Relaxed surfaces of Y2PtGe (P21/m)

Miller indices refer to the conventional cell with roughly a = 5.7 Å, b = 4.2 Å, c = 7.7 Å, beta = 110.3°. A slab's termination, or an adsorbate's site, needn't be the most stable one. Unless it was free, the lattice is the bulk crystal's, which may come from another functional.

A (100) slab (6 Ge, 6 Pt and 12 Y atoms), relaxed in PBEsol:
24
Lattice="4.2555 0 0 0 7.7417 0 0 0 29.1254" pbc="T T F"
Y 1.064 2.736 7.758
Y 1.064 6.878 7.75
Ge 3.192 4.798 8.15
Pt 3.192 0.935 8.495
Pt 1.064 4.802 9.944
Ge 1.064 0.935 10.149
Y 3.192 6.622 10.644
Y 3.192 2.989 10.705
Y 1.064 4.761 13.023
Y 1.064 1.104 13.099
Ge 3.192 6.784 13.625
Pt 3.192 2.948 13.76
Pt 1.064 6.798 15.366
Ge 1.064 2.962 15.5
Y 3.192 0.9 16.027
Y 3.192 4.985 16.103
Y 1.064 6.757 18.421
Y 1.064 3.124 18.481
Ge 3.192 1.069 18.976
Pt 3.192 4.944 19.182
Pt 1.064 1.069 20.63
Ge 1.064 4.947 20.975
Y 3.192 2.868 21.375
Y 3.192 7.01 21.367

A (012) slab (8 Ge, 8 Pt and 16 Y atoms), relaxed in PBEsol:
32
Lattice="5.7412 0 0 -2.7023 11.1834 0 0 0 24.5317" pbc="T T F"
Ge 4.345 4.609 7.707
Y -0.038 1.926 7.87
Y -1.551 7.554 7.942
Pt 2.997 10.19 7.875
Y 1.482 5.154 8.348
Ge 1.31 8.143 8.431
Y 0.046 10.922 8.536
Pt 2.74 2.604 8.588
Ge 4.411 1.462 10.446
Pt 2.968 7.01 10.396
Y 2.973 9.899 10.563
Y 4.242 4.434 10.671
Y 1.516 2.034 11.103
Y 0.052 7.721 11.207
Ge 1.353 5.018 11.311
Pt 0.088 10.605 11.354
Pt 2.951 3.817 13.178
Ge 1.686 9.404 13.221
Y 2.987 6.701 13.325
Y 4.225 1.204 13.429
Y -1.203 9.988 13.861
Y 0.066 4.523 13.969
Ge 1.33 1.777 14.085
Pt 0.071 7.412 14.136
Pt 3.002 0.635 15.943
Y 2.993 3.5 15.996
Ge 1.729 6.279 16.1
Y 1.557 9.268 16.184
Y -1.151 6.868 16.59
Y 0.038 1.313 16.662
Pt 0.042 4.232 16.657
Ge -1.306 9.813 16.825

A (11-2) slab (8 Ge, 8 Pt and 16 Y atoms), relaxed in PBEsol:
32
Lattice="7.1463 0 0 -0.0927 8.9424 0 0 0 24.6092" pbc="T T F"
Ge 5.285 7.731 7.741
Y 3.967 1.455 7.911
Pt 1.713 3.285 7.883
Y 0.445 5.894 7.911
Y 3.969 5.138 8.379
Ge 6.227 3.23 8.485
Y 0.498 0.558 8.592
Pt 2.697 7.738 8.599
Pt 6.357 5.271 10.385
Ge 2.908 0.815 10.52
Y 1.473 3.471 10.565
Y 5.115 7.867 10.699
Y 1.484 7.105 11.102
Y 5.189 2.562 11.319
Ge 3.784 5.199 11.331
Pt 0.331 0.793 11.423
Pt 3.825 7.202 13.186
Ge 0.373 2.796 13.278
Y 6.114 5.434 13.291
Y 2.672 0.89 13.507
Y 6.187 0.128 13.91
Y 2.684 4.524 14.045
Ge 1.248 7.18 14.089
Pt 4.946 2.724 14.225
Pt 1.459 0.257 16.01
Y 3.659 7.437 16.017
Ge 5.076 4.765 16.125
Y 0.187 2.857 16.231
Y 3.711 2.102 16.698
Pt 2.444 4.71 16.726
Y 0.19 6.54 16.699
Ge 6.018 0.264 16.869

A (20-1) slab (8 Ge, 8 Pt and 16 Y atoms), relaxed in PBEsol:
32
Lattice="4.2555 0 0 0 14.5135 0 0 0 27.0924" pbc="T T F"
Ge 3.192 5.926 7.863
Y 1.064 7.894 7.989
Y 3.192 3.372 9.292
Pt 1.064 5.173 9.343
Y 1.064 11.225 9.324
Pt 3.192 9.26 9.37
Ge 3.192 12.998 10.403
Y 1.064 0.568 10.742
Y 3.192 6.656 10.719
Ge 1.064 8.713 10.931
Pt 3.192 2.058 11.935
Y 1.064 4.018 12.093
Pt 1.064 12.344 12.059
Y 3.192 10.393 12.153
Y 3.192 13.808 13.348
Ge 3.192 5.662 13.499
Ge 1.064 1.395 13.593
Y 1.064 7.763 13.744
Y 1.064 11.177 14.94
Y 3.192 3.039 15
Pt 3.192 9.226 15.033
Pt 1.064 4.999 15.157
Ge 3.192 12.858 16.161
Y 3.192 6.489 16.35
Y 1.064 0.401 16.373
Ge 1.064 8.573 16.689
Pt 3.192 1.884 17.75
Pt 1.064 12.31 17.722
Y 1.064 3.685 17.801
Y 3.192 10.346 17.768
Y 3.192 13.677 19.103
Ge 1.064 1.131 19.229
